Relaxed structures from a DFT study of Ru at the coincidence interface of Cu(111) with N-terminated wurtzite AlN(000-1)

They can include metastable forms and reference structures, such as a clean host or a free molecule. Learned potentials proposed many of the starting structures, and made any amorphous part.

A periodic cell (Al36Cu87N36Ru), relaxed in r2SCAN with the first 31 atoms held:
160
Lattice="8.849 2.1896 0 -6.3207 6.5687 0 0 0 24.7168" pbc="T T T"
N 1.268 1.197 20.802
N 4.221 1.946 20.802
N 7.165 2.668 20.793
N -0.849 3.388 20.788
N 2.096 4.128 20.802
N 5.052 4.867 20.788
N -2.939 5.585 20.788
N -0.002 6.317 20.793
N 2.95 7.044 20.793
Al 0.83 2.898 21.421
Al 3.788 3.657 21.421
Al -4.21 4.382 21.43
Al 6.73 4.368 21.43
Al -1.256 5.09 21.43
Al 1.677 5.837 21.444
Al -3.354 7.285 21.421
Al -0.411 8.023 21.444
Al 2.526 8.738 21.444
Cu -1.247 3.169 23.728
Cu 5.062 5.321 23.728
Cu -2.551 5.35 23.728
Cu -0.003 0.985 23.821
Cu 6.315 3.136 23.768
Cu 0.018 5.347 23.768
Cu 2.548 5.335 23.821
Cu -5.069 5.356 23.768
Cu -1.281 7.52 23.821
Cu 1.264 7.533 23.75
Cu 2.514 0.971 23.884
Cu 3.793 3.137 23.884
Cu 1.278 3.162 23.884
Cu -3.802 4.606 1.118
Cu -1.267 4.62 1.118
Cu 6.326 4.607 1.118
Cu -0.009 2.426 1.172
Cu 2.526 2.421 1.213
Cu 5.068 2.41 1.188
Cu 7.58 2.413 1.159
Cu 1.265 4.627 1.189
Cu 3.799 4.614 1.173
Cu -5.074 6.794 1.187
Cu -2.531 6.792 1.173
Cu 0.007 6.801 1.159
Cu 2.522 6.806 1.159
Cu -1.275 1.686 3.212
Cu 1.254 1.688 3.238
Cu 3.791 1.684 3.239
Cu 6.319 1.678 3.228
Cu -2.533 3.878 3.179
Cu -0.01 3.881 3.212
Cu 2.525 3.883 3.239
Cu 5.056 3.88 3.214
Cu -3.796 6.063 3.212
Cu -1.264 6.064 3.212
Cu 1.267 6.074 3.228
Cu 3.789 6.074 3.213
Cu 2.515 8.26 3.228
Cu -0.01 0.965 5.295
Cu 2.515 0.954 5.29
Cu 3.793 3.145 5.29
Cu 6.312 3.138 5.275
Cu -1.271 3.151 5.264
Cu 1.257 3.156 5.291
Cu -5.071 5.344 5.275
Cu -2.537 5.336 5.264
Cu 0.004 5.342 5.275
Cu 2.53 5.339 5.295
Cu 5.053 5.337 5.264
Cu -1.273 7.521 5.295
Cu 1.258 7.528 5.295
Cu 0.003 2.432 7.346
Cu 2.521 2.413 7.344
Cu -3.827 4.606 7.307
Cu -1.255 4.625 7.308
Cu 3.796 4.585 7.346
Cu 6.325 4.578 7.307
Cu -2.557 6.792 7.346
Cu 5.056 2.405 7.363
Cu 7.587 2.409 7.35
Cu 1.261 4.613 7.364
Cu -5.074 6.791 7.362
Cu -0.008 6.803 7.351
Cu 2.513 6.787 7.351
Cu -1.197 1.667 9.402
Cu 1.279 1.665 9.429
Cu 3.795 1.713 9.429
Cu 6.358 1.72 9.449
Ru -2.534 3.877 9.376
Cu -0.016 3.914 9.445
Cu 2.496 3.867 9.429
Cu 5.093 3.864 9.444
Cu -3.829 6.036 9.443
Cu 3.737 6.011 9.401
Cu -1.289 6.136 9.401
Cu 1.207 6.083 9.449
Cu 2.531 8.199 9.448
Cu 0.036 0.82 11.435
Cu 2.643 0.861 11.429
Cu -2.273 2.406 11.421
Cu 1.12 3.09 11.429
Cu 3.813 3.296 11.429
Cu -3.936 4.394 11.421
Cu -1.386 4.838 11.421
Cu 2.392 5.37 11.436
Cu -1.172 7.625 11.437
Cu 1.258 7.522 11.561
N 8.813 2.197 13.236
N 1.717 5.852 13.233
N -0.42 7.978 13.234
N 0.846 2.916 13.33
N 3.794 3.632 13.329
N -4.207 4.382 13.315
N 6.726 4.369 13.315
N -1.258 5.085 13.315
N -3.379 7.289 13.33
Al 7.127 2.668 13.839
Al 0.014 6.282 13.84
Al 2.969 7.075 13.839
Al 1.254 1.208 13.879
Al 4.216 1.927 13.879
Al -0.847 3.383 13.868
Al 2.111 4.133 13.878
Al 5.046 4.864 13.868
Al -2.938 5.588 13.868
N 1.257 1.203 15.786
N 4.219 1.933 15.786
N 7.152 2.658 15.76
N -0.844 3.388 15.786
N 2.106 4.133 15.786
N 5.049 4.86 15.786
N -2.944 5.589 15.786
N 0.011 6.31 15.76
N 2.947 7.058 15.76
Al 0.841 2.911 16.376
Al 3.793 3.639 16.376
Al 6.735 4.365 16.365
Al -1.258 5.096 16.365
Al 1.692 5.837 16.373
Al 4.633 6.566 16.365
Al -3.373 7.287 16.376
Al -0.419 8.008 16.373
Al 2.516 8.751 16.373
N 0.844 2.908 18.289
N 3.79 3.639 18.289
N 6.737 4.365 18.279
N -1.259 5.098 18.279
N 1.689 5.832 18.283
N 4.633 6.565 18.279
N -3.371 7.291 18.289
N -0.421 8.014 18.283
N 2.524 8.75 18.283
Al 1.263 1.204 18.885
Al 4.216 1.938 18.885
Al 7.16 2.666 18.882
Al -0.847 3.392 18.872
Al 2.104 4.128 18.885
Al 5.054 4.862 18.872
Al -2.944 5.585 18.872
Al 0.002 6.313 18.882
Al 2.951 7.049 18.882

A periodic cell (Al36Cu87N36Ru), relaxed in r2SCAN with the first 31 atoms held:
160
Lattice="8.849 2.1896 0 -6.3207 6.5687 0 0 0 24.7168" pbc="T T T"
N 1.268 1.197 20.802
N 4.221 1.946 20.802
N 7.165 2.668 20.793
N -0.849 3.388 20.788
N 2.096 4.128 20.802
N 5.052 4.867 20.788
N -2.939 5.585 20.788
N -0.002 6.317 20.793
N 2.95 7.044 20.793
Al 0.83 2.898 21.421
Al 3.788 3.657 21.421
Al -4.21 4.382 21.43
Al 6.73 4.368 21.43
Al -1.256 5.09 21.43
Al 1.677 5.837 21.444
Al -3.354 7.285 21.421
Al -0.411 8.023 21.444
Al 2.526 8.738 21.444
Cu -1.247 3.169 23.728
Cu 5.062 5.321 23.728
Cu -2.551 5.35 23.728
Cu -0.003 0.985 23.821
Cu 6.315 3.136 23.768
Cu 0.018 5.347 23.768
Cu 2.548 5.335 23.821
Cu -5.069 5.356 23.768
Cu -1.281 7.52 23.821
Cu 1.264 7.533 23.75
Cu 2.514 0.971 23.884
Cu 3.793 3.137 23.884
Cu 1.278 3.162 23.884
Cu -3.799 4.607 1.122
Cu -1.266 4.622 1.117
Cu 6.332 4.609 1.116
Cu -0.005 2.43 1.17
Cu 2.53 2.425 1.212
Cu 5.074 2.416 1.184
Cu 7.588 2.417 1.165
Cu 1.266 4.63 1.188
Cu 3.803 4.618 1.172
Cu -5.07 6.794 1.186
Cu -2.528 6.792 1.17
Cu 0.009 6.805 1.163
Cu 2.525 6.807 1.16
Cu -1.263 1.695 3.212
Cu 1.26 1.691 3.23
Cu 3.801 1.688 3.225
Cu 6.33 1.69 3.226
Cu -2.527 3.877 3.187
Cu -0.011 3.887 3.213
Cu 2.53 3.892 3.233
Cu 5.064 3.89 3.213
Cu -3.788 6.062 3.214
Cu -1.257 6.065 3.212
Cu 1.269 6.077 3.233
Cu 3.796 6.079 3.22
Cu 2.527 8.259 3.233
Cu 0.005 0.968 5.29
Cu 2.527 0.96 5.271
Cu -1.265 3.157 5.285
Cu 1.261 3.165 5.271
Cu 3.801 3.153 5.269
Cu 6.332 3.158 5.273
Cu -5.052 5.345 5.294
Cu -2.526 5.333 5.27
Cu 0.005 5.346 5.29
Cu 2.536 5.346 5.296
Cu 5.062 5.344 5.286
Cu -1.257 7.529 5.273
Cu 1.27 7.535 5.296
Cu 0.018 2.435 7.335
Cu 2.511 2.433 7.305
Cu 5.096 2.433 7.317
Cu 7.615 2.42 7.347
Cu -1.265 4.62 7.348
Cu 3.799 4.583 7.343
Cu -2.533 6.789 7.307
Cu 0.002 6.813 7.35
Cu -3.798 4.596 7.354
Cu 1.26 4.626 7.363
Cu 6.338 4.609 7.35
Cu -5.047 6.795 7.361
Cu 2.527 6.792 7.359
Cu -1.197 1.69 9.387
Cu 1.274 1.662 9.44
Ru 3.808 1.732 9.377
Cu 6.394 1.745 9.433
Cu -2.516 3.889 9.437
Cu -0.038 3.903 9.432
Cu 2.477 3.895 9.432
Cu -3.773 6.019 9.436
Cu 3.759 6.022 9.393
Cu -1.263 6.115 9.402
Cu 2.568 8.207 9.449
Cu 5.118 3.92 9.452
Cu 1.217 6.088 9.457
Cu 2.709 0.841 11.449
Cu 0.018 0.858 11.438
Cu -2.265 2.388 11.41
Cu 1.115 3.104 11.429
Cu 3.811 3.275 11.436
Cu -3.95 4.439 11.405
Cu -1.306 4.835 11.411
Cu 2.426 5.376 11.442
Cu -1.121 7.708 11.433
Cu 1.317 7.528 11.55
N 8.806 2.193 13.228
N 1.716 5.848 13.233
N 0.84 2.913 13.33
N 3.788 3.631 13.329
N -4.207 4.377 13.302
N 6.723 4.367 13.308
N -1.263 5.08 13.31
N -0.429 7.976 13.251
N -3.395 7.281 13.353
Al 7.121 2.664 13.839
Al 0.01 6.28 13.836
Al 2.968 7.072 13.838
Al 1.242 1.205 13.883
Al 4.207 1.922 13.886
Al -0.852 3.381 13.867
Al 2.106 4.131 13.88
Al 5.044 4.861 13.861
Al -2.94 5.582 13.869
N 1.249 1.201 15.79
N 4.213 1.931 15.791
N 7.148 2.656 15.759
N -0.848 3.386 15.786
N 2.103 4.131 15.787
N 5.046 4.857 15.782
N -2.947 5.584 15.787
N 0.008 6.306 15.759
N 2.946 7.057 15.757
Al 0.837 2.91 16.378
Al 3.79 3.639 16.377
Al 6.731 4.363 16.365
Al -1.261 5.093 16.366
Al 1.689 5.836 16.372
Al 4.631 6.563 16.366
Al -3.379 7.283 16.375
Al -0.423 8.005 16.371
Al 2.512 8.748 16.375
N 0.842 2.907 18.29
N 3.788 3.639 18.289
N 6.735 4.364 18.279
N -1.26 5.097 18.28
N 1.687 5.832 18.282
N 4.631 6.563 18.279
N -3.373 7.289 18.289
N -0.423 8.013 18.282
N 2.521 8.748 18.284
Al 1.261 1.202 18.884
Al 4.215 1.936 18.884
Al 7.157 2.664 18.882
Al -0.849 3.391 18.873
Al 2.103 4.128 18.885
Al 5.052 4.86 18.873
Al -2.946 5.584 18.872
Al 0 6.312 18.882
Al 2.949 7.048 18.882

A periodic cell (Al36Cu87N36Ru), relaxed in r2SCAN with the first 31 atoms held:
160
Lattice="8.849 2.1896 0 -6.3207 6.5687 0 0 0 24.7168" pbc="T T T"
N 1.268 1.197 20.802
N 4.221 1.946 20.802
N 7.165 2.668 20.793
N -0.849 3.388 20.788
N 2.096 4.128 20.802
N 5.052 4.867 20.788
N -2.939 5.585 20.788
N -0.002 6.317 20.793
N 2.95 7.044 20.793
Al 0.83 2.898 21.421
Al 3.788 3.657 21.421
Al -4.21 4.382 21.43
Al 6.73 4.368 21.43
Al -1.256 5.09 21.43
Al 1.677 5.837 21.444
Al -3.354 7.285 21.421
Al -0.411 8.023 21.444
Al 2.526 8.738 21.444
Cu -1.247 3.169 23.728
Cu 5.062 5.321 23.728
Cu -2.551 5.35 23.728
Cu -0.003 0.985 23.821
Cu 6.315 3.136 23.768
Cu 0.018 5.347 23.768
Cu 2.548 5.335 23.821
Cu -5.069 5.356 23.768
Cu -1.281 7.52 23.821
Cu 1.264 7.533 23.75
Cu 2.514 0.971 23.884
Cu 3.793 3.137 23.884
Cu 1.278 3.162 23.884
Cu -3.804 4.608 1.123
Cu -1.271 4.621 1.122
Cu 6.324 4.609 1.117
Cu -0.013 2.428 1.173
Cu 2.522 2.423 1.214
Cu 5.066 2.415 1.19
Cu 7.579 2.416 1.165
Cu 1.261 4.628 1.185
Cu 3.798 4.616 1.176
Cu -5.076 6.792 1.184
Cu -2.534 6.794 1.174
Cu 0.003 6.805 1.163
Cu 2.519 6.806 1.164
Cu -1.282 1.692 3.216
Cu 1.246 1.686 3.233
Cu 3.785 1.69 3.236
Cu 6.314 1.688 3.233
Cu -2.541 3.88 3.189
Cu -0.019 3.882 3.214
Cu 2.521 3.889 3.236
Cu 5.054 3.887 3.223
Cu -3.799 6.065 3.221
Cu -1.27 6.066 3.215
Cu 1.256 6.075 3.229
Cu 3.788 6.079 3.219
Cu 2.515 8.258 3.233
Cu -0.021 0.962 5.289
Cu 2.505 0.962 5.285
Cu -1.281 3.156 5.279
Cu 1.252 3.156 5.275
Cu 3.784 3.153 5.29
Cu 6.307 3.15 5.293
Cu -5.074 5.341 5.3
Cu -2.544 5.338 5.28
Cu -0.011 5.342 5.28
Cu 2.523 5.347 5.288
Cu 5.047 5.345 5.291
Cu -1.281 7.53 5.285
Cu 1.251 7.53 5.292
Cu -0.001 2.422 7.326
Cu 2.513 2.422 7.342
Cu -1.283 4.625 7.34
Cu 1.249 4.601 7.338
Cu 3.779 4.596 7.348
Cu -2.567 6.812 7.329
Cu -0.033 6.819 7.338
Cu 5.049 2.43 7.363
Cu 7.577 2.415 7.352
Cu -3.812 4.601 7.358
Cu 6.321 4.615 7.354
Cu -5.081 6.792 7.355
Cu 2.496 6.788 7.375
Cu -1.221 1.68 9.382
Cu 1.288 1.672 9.428
Cu 3.806 1.73 9.429
Cu -2.53 3.892 9.445
Cu -0.06 3.857 9.397
Cu 2.502 3.872 9.443
Cu 5.091 3.928 9.435
Cu -3.823 6.037 9.42
Cu 3.752 6.045 9.413
Cu -1.351 6.131 9.384
Cu 6.331 1.759 9.457
Ru 1.162 6.056 9.472
Cu 2.535 8.237 9.455
Cu 0.04 0.903 11.433
Cu 2.668 0.861 11.416
Cu -2.284 2.383 11.404
Cu 1.087 3.163 11.419
Cu 3.839 3.272 11.422
Cu -3.921 4.463 11.405
Cu -1.157 4.86 11.392
Cu -1.113 7.569 11.441
Cu 2.479 5.386 11.49
Cu 1.362 7.571 11.571
N 8.806 2.188 13.216
N 0.85 2.91 13.323
N 3.798 3.631 13.318
N -4.198 4.38 13.3
N 6.731 4.369 13.302
N -1.247 5.082 13.299
N 1.732 5.843 13.262
N -3.38 7.283 13.32
N -0.422 7.976 13.252
Al 7.124 2.666 13.838
Al 0.022 6.284 13.843
Al 2.981 7.076 13.847
Al 1.253 1.2 13.868
Al 4.217 1.923 13.874
Al -0.844 3.381 13.863
Al 2.117 4.12 13.887
Al 5.052 4.863 13.858
Al -2.926 5.585 13.854
N 1.257 1.199 15.777
N 4.218 1.931 15.783
N 7.155 2.658 15.758
N -0.842 3.386 15.781
N 2.11 4.128 15.79
N 5.052 4.858 15.779
N -2.938 5.586 15.776
N 0.016 6.306 15.762
N 2.954 7.058 15.762
Al 0.842 2.906 16.375
Al 3.798 3.637 16.377
Al -4.208 4.375 16.364
Al 6.737 4.364 16.364
Al -1.254 5.094 16.365
Al 1.697 5.835 16.373
Al -3.371 7.284 16.371
Al -0.418 8.006 16.369
Al 2.518 8.75 16.374
N 0.845 2.906 18.288
N 3.793 3.638 18.289
N 6.739 4.364 18.277
N -1.257 5.097 18.278
N 1.691 5.831 18.282
N 4.636 6.564 18.277
N -3.37 7.289 18.285
N -0.419 8.013 18.28
N 2.525 8.749 18.283
Al 1.265 1.202 18.885
Al 4.218 1.935 18.884
Al 7.16 2.665 18.882
Al -0.845 3.391 18.873
Al 2.106 4.127 18.884
Al 5.056 4.861 18.873
Al -2.942 5.585 18.873
Al 0.004 6.313 18.881
Al 2.953 7.048 18.882

A periodic cell (Al36Cu87N36Ru), relaxed in r2SCAN with the first 31 atoms held:
160
Lattice="8.849 2.1896 0 -6.3207 6.5687 0 0 0 24.7168" pbc="T T T"
N 1.268 1.197 20.802
N 4.221 1.946 20.802
N 7.165 2.668 20.793
N -0.849 3.388 20.788
N 2.096 4.128 20.802
N 5.052 4.867 20.788
N -2.939 5.585 20.788
N -0.002 6.317 20.793
N 2.95 7.044 20.793
Al 0.83 2.898 21.421
Al 3.788 3.657 21.421
Al -4.21 4.382 21.43
Al 6.73 4.368 21.43
Al -1.256 5.09 21.43
Al 1.677 5.837 21.444
Al -3.354 7.285 21.421
Al -0.411 8.023 21.444
Al 2.526 8.738 21.444
Cu -1.247 3.169 23.728
Cu 5.062 5.321 23.728
Cu -2.551 5.35 23.728
Cu -0.003 0.985 23.821
Cu 6.315 3.136 23.768
Cu 0.018 5.347 23.768
Cu 2.548 5.335 23.821
Cu -5.069 5.356 23.768
Cu -1.281 7.52 23.821
Cu 1.264 7.533 23.75
Cu 2.514 0.971 23.884
Cu 3.793 3.137 23.884
Cu 1.278 3.162 23.884
Cu -3.819 4.597 1.118
Cu -1.285 4.611 1.117
Cu 6.309 4.597 1.12
Cu -0.026 2.416 1.167
Cu 2.513 2.412 1.214
Cu 5.054 2.403 1.186
Cu 7.566 2.402 1.163
Cu 1.248 4.617 1.185
Cu 3.784 4.605 1.179
Cu -5.091 6.783 1.181
Cu -2.547 6.782 1.173
Cu -0.011 6.793 1.165
Cu 2.505 6.793 1.16
Cu -1.307 1.667 3.207
Cu 1.223 1.668 3.228
Cu 3.764 1.667 3.239
Cu 6.289 1.667 3.234
Cu -2.567 3.86 3.183
Cu -0.045 3.861 3.205
Cu 2.498 3.867 3.237
Cu 5.025 3.864 3.226
Cu -3.829 6.048 3.211
Cu -1.296 6.046 3.213
Cu 1.232 6.051 3.228
Cu 3.764 6.057 3.221
Cu 2.489 8.23 3.227
Cu -0.057 0.926 5.27
Cu 2.47 0.933 5.287
Cu -1.323 3.123 5.262
Cu 1.214 3.127 5.271
Cu 3.746 3.117 5.298
Cu 6.271 3.122 5.292
Cu -5.107 5.314 5.292
Cu -2.588 5.311 5.264
Cu -0.05 5.31 5.272
Cu 2.486 5.31 5.291
Cu 5.01 5.311 5.29
Cu -1.314 7.498 5.295
Cu 1.212 7.49 5.289
Cu 7.526 2.349 7.332
Cu -0.055 2.365 7.295
Cu -1.354 4.593 7.307
Cu 1.201 4.577 7.346
Cu 2.46 6.741 7.348
Cu -2.615 6.778 7.336
Cu -0.073 6.755 7.348
Cu 2.456 2.385 7.351
Cu 5.007 2.387 7.372
Cu 3.74 4.547 7.356
Cu -3.866 4.563 7.35
Cu 6.274 4.573 7.359
Cu -5.135 6.754 7.352
Cu -1.272 1.553 9.351
Cu 1.232 1.606 9.443
Cu 3.744 1.704 9.429
Cu 6.284 1.661 9.433
Ru -0.132 3.807 9.398
Cu 2.436 3.844 9.441
Cu -2.627 3.867 9.442
Cu -3.885 5.993 9.413
Cu 3.694 5.975 9.404
Cu -1.39 6.096 9.394
Cu 2.474 8.13 9.443
Cu 5.058 3.863 9.47
Cu 1.128 6.031 9.457
Cu 0.021 0.752 11.43
Cu 2.623 0.785 11.42
Cu -1.935 2.55 11.4
Cu 3.734 3.273 11.428
Cu -3.986 4.454 11.396
Cu -1.103 4.914 11.439
Cu 2.354 5.357 11.436
Cu -1.232 7.618 11.443
Cu 0.99 3.07 11.464
Cu 1.178 7.488 11.553
N -0.012 0.018 13.249
N 1.73 5.862 13.245
N -0.399 7.989 13.221
N -2.091 2.202 13.288
N 3.811 3.64 13.316
N -4.186 4.392 13.294
N -1.236 5.104 13.335
N -3.362 7.298 13.321
N 0.869 2.93 13.373
Al 7.146 2.687 13.825
Al 5.073 4.872 13.832
Al 2.988 7.082 13.834
Al 1.273 1.218 13.887
Al 4.235 1.938 13.873
Al -0.829 3.4 13.893
Al 2.136 4.148 13.89
Al -2.922 5.596 13.862
Al 0.035 6.302 13.862
N 1.273 1.21 15.792
N 4.233 1.94 15.781
N 7.164 2.67 15.751
N -0.831 3.4 15.801
N 2.124 4.144 15.795
N 5.066 4.867 15.765
N -2.932 5.597 15.782
N 0.025 6.323 15.773
N 2.963 7.066 15.757
Al 0 0 16.369
Al 0.857 2.919 16.379
Al 3.812 3.649 16.372
Al -4.201 4.381 16.359
Al 6.745 4.373 16.364
Al -1.248 5.108 16.371
Al 1.709 5.847 16.378
Al -3.359 7.293 16.378
Al -0.405 8.021 16.375
N 0.852 2.913 18.291
N 3.8 3.644 18.286
N -4.208 4.378 18.275
N 6.744 4.37 18.278
N -1.252 5.104 18.283
N 1.696 5.838 18.286
N -3.362 7.295 18.29
N -0.413 8.021 18.283
N 2.53 8.754 18.281
Al 1.27 1.208 18.884
Al 4.224 1.942 18.885
Al 7.167 2.671 18.883
Al -0.84 3.396 18.872
Al 2.113 4.133 18.884
Al 5.061 4.866 18.874
Al -2.939 5.589 18.873
Al 0.009 6.319 18.883
Al 2.958 7.054 18.881

A periodic cell (Al36Cu87N36Ru), relaxed in r2SCAN with the first 31 atoms held:
160
Lattice="8.849 2.1896 0 -6.3207 6.5687 0 0 0 24.7168" pbc="T T T"
N 1.268 1.197 20.802
N 4.221 1.946 20.802
N 7.165 2.668 20.793
N -0.849 3.388 20.788
N 2.096 4.128 20.802
N 5.052 4.867 20.788
N -2.939 5.585 20.788
N -0.002 6.317 20.793
N 2.95 7.044 20.793
Al 0.83 2.898 21.421
Al 3.788 3.657 21.421
Al -4.21 4.382 21.43
Al 6.73 4.368 21.43
Al -1.256 5.09 21.43
Al 1.677 5.837 21.444
Al -3.354 7.285 21.421
Al -0.411 8.023 21.444
Al 2.526 8.738 21.444
Cu -1.247 3.169 23.728
Cu 5.062 5.321 23.728
Cu -2.551 5.35 23.728
Cu -0.003 0.985 23.821
Cu 6.315 3.136 23.768
Cu 0.018 5.347 23.768
Cu 2.548 5.335 23.821
Cu -5.069 5.356 23.768
Cu -1.281 7.52 23.821
Cu 1.264 7.533 23.75
Cu 2.514 0.971 23.884
Cu 3.793 3.137 23.884
Cu 1.278 3.162 23.884
Cu -3.802 4.608 1.121
Cu -1.268 4.621 1.117
Cu 6.326 4.609 1.12
Cu -0.012 2.429 1.17
Cu 2.526 2.425 1.215
Cu 5.069 2.416 1.187
Cu 7.583 2.415 1.16
Cu 1.264 4.629 1.187
Cu 3.8 4.617 1.17
Cu -5.073 6.797 1.182
Cu -2.531 6.794 1.17
Cu 0.006 6.806 1.163
Cu 2.522 6.808 1.166
Cu -1.278 1.688 3.211
Cu 1.248 1.695 3.232
Cu 3.792 1.69 3.233
Cu 6.321 1.691 3.232
Cu -2.534 3.881 3.184
Cu -0.012 3.884 3.214
Cu 2.527 3.89 3.239
Cu 5.056 3.888 3.219
Cu -3.795 6.066 3.21
Cu -1.264 6.067 3.208
Cu 1.263 6.077 3.228
Cu 3.79 6.076 3.22
Cu 2.524 8.263 3.23
Cu -0.015 0.971 5.287
Cu 2.511 0.966 5.273
Cu 3.793 3.149 5.288
Cu -1.275 3.152 5.27
Cu 1.259 3.163 5.287
Cu 6.311 3.153 5.293
Cu -5.059 5.346 5.287
Cu -2.537 5.338 5.265
Cu -0.003 5.344 5.275
Cu 2.524 5.348 5.295
Cu 5.057 5.343 5.283
Cu -1.27 7.53 5.28
Cu 1.264 7.535 5.289
Cu 0.007 2.438 7.337
Cu 2.518 2.43 7.347
Cu 7.587 2.421 7.349
Cu -3.8 4.597 7.343
Cu -1.278 4.609 7.319
Cu 3.787 4.594 7.338
Cu -5.082 6.802 7.342
Cu -2.571 6.82 7.305
Cu 0.006 6.814 7.332
Cu 5.057 2.415 7.366
Cu 1.25 4.624 7.361
Cu 6.327 4.608 7.355
Cu 2.527 6.796 7.355
Cu -1.195 1.701 9.395
Cu 1.283 1.67 9.431
Cu 3.784 1.769 9.445
Cu -0.027 3.914 9.439
Cu 2.486 3.9 9.429
Cu 5.089 3.913 9.425
Cu -3.839 6.031 9.386
Cu 3.76 6.024 9.395
Ru -1.315 6.148 9.382
Cu 2.542 8.22 9.446
Cu 6.372 1.767 9.456
Cu -2.524 3.873 9.451
Cu 1.226 6.105 9.452
Cu 2.711 0.77 11.414
Cu 0.033 0.858 11.436
Cu 1.126 3.098 11.422
Cu 3.826 3.321 11.426
Cu -3.94 4.499 11.401
Cu 6.522 4.534 11.404
Cu -1.305 4.847 11.442
Cu 2.432 5.387 11.439
Cu -1.107 7.62 11.45
Cu 1.314 7.535 11.56
N 8.809 2.192 13.227
N 1.72 5.849 13.234
N 0.848 2.911 13.323
N 3.796 3.627 13.329
N -4.203 4.379 13.299
N 6.727 4.368 13.302
N -1.255 5.076 13.332
N -3.382 7.281 13.331
N -0.425 7.979 13.255
Al 7.125 2.667 13.84
Al 0.019 6.282 13.846
Al 2.972 7.071 13.838
Al 1.256 1.202 13.872
Al 4.211 1.922 13.882
Al -0.844 3.373 13.87
Al 2.112 4.13 13.876
Al 5.048 4.863 13.859
Al -2.938 5.584 13.872
N 1.256 1.2 15.782
N 4.216 1.93 15.789
N 7.153 2.658 15.759
N -0.843 3.383 15.786
N 2.106 4.131 15.784
N 5.05 4.858 15.78
N -2.944 5.585 15.788
N 0.013 6.307 15.764
N 2.95 7.056 15.757
Al 0.842 2.907 16.376
Al 3.794 3.638 16.375
Al 6.735 4.362 16.367
Al -1.257 5.092 16.365
Al 1.694 5.835 16.373
Al 4.635 6.563 16.367
Al -3.374 7.284 16.376
Al -0.42 8.006 16.372
Al 2.517 8.749 16.373
N 0.845 2.906 18.289
N 3.79 3.639 18.288
N 6.737 4.364 18.28
N -1.258 5.096 18.279
N 1.689 5.831 18.283
N 4.633 6.563 18.279
N -3.371 7.289 18.289
N -0.421 8.013 18.282
N 2.524 8.748 18.282
Al 1.263 1.202 18.885
Al 4.217 1.936 18.884
Al 7.16 2.664 18.882
Al -0.846 3.39 18.872
Al 2.105 4.127 18.885
Al 5.054 4.86 18.874
Al -2.944 5.584 18.872
Al 0.002 6.312 18.881
Al 2.951 7.048 18.883
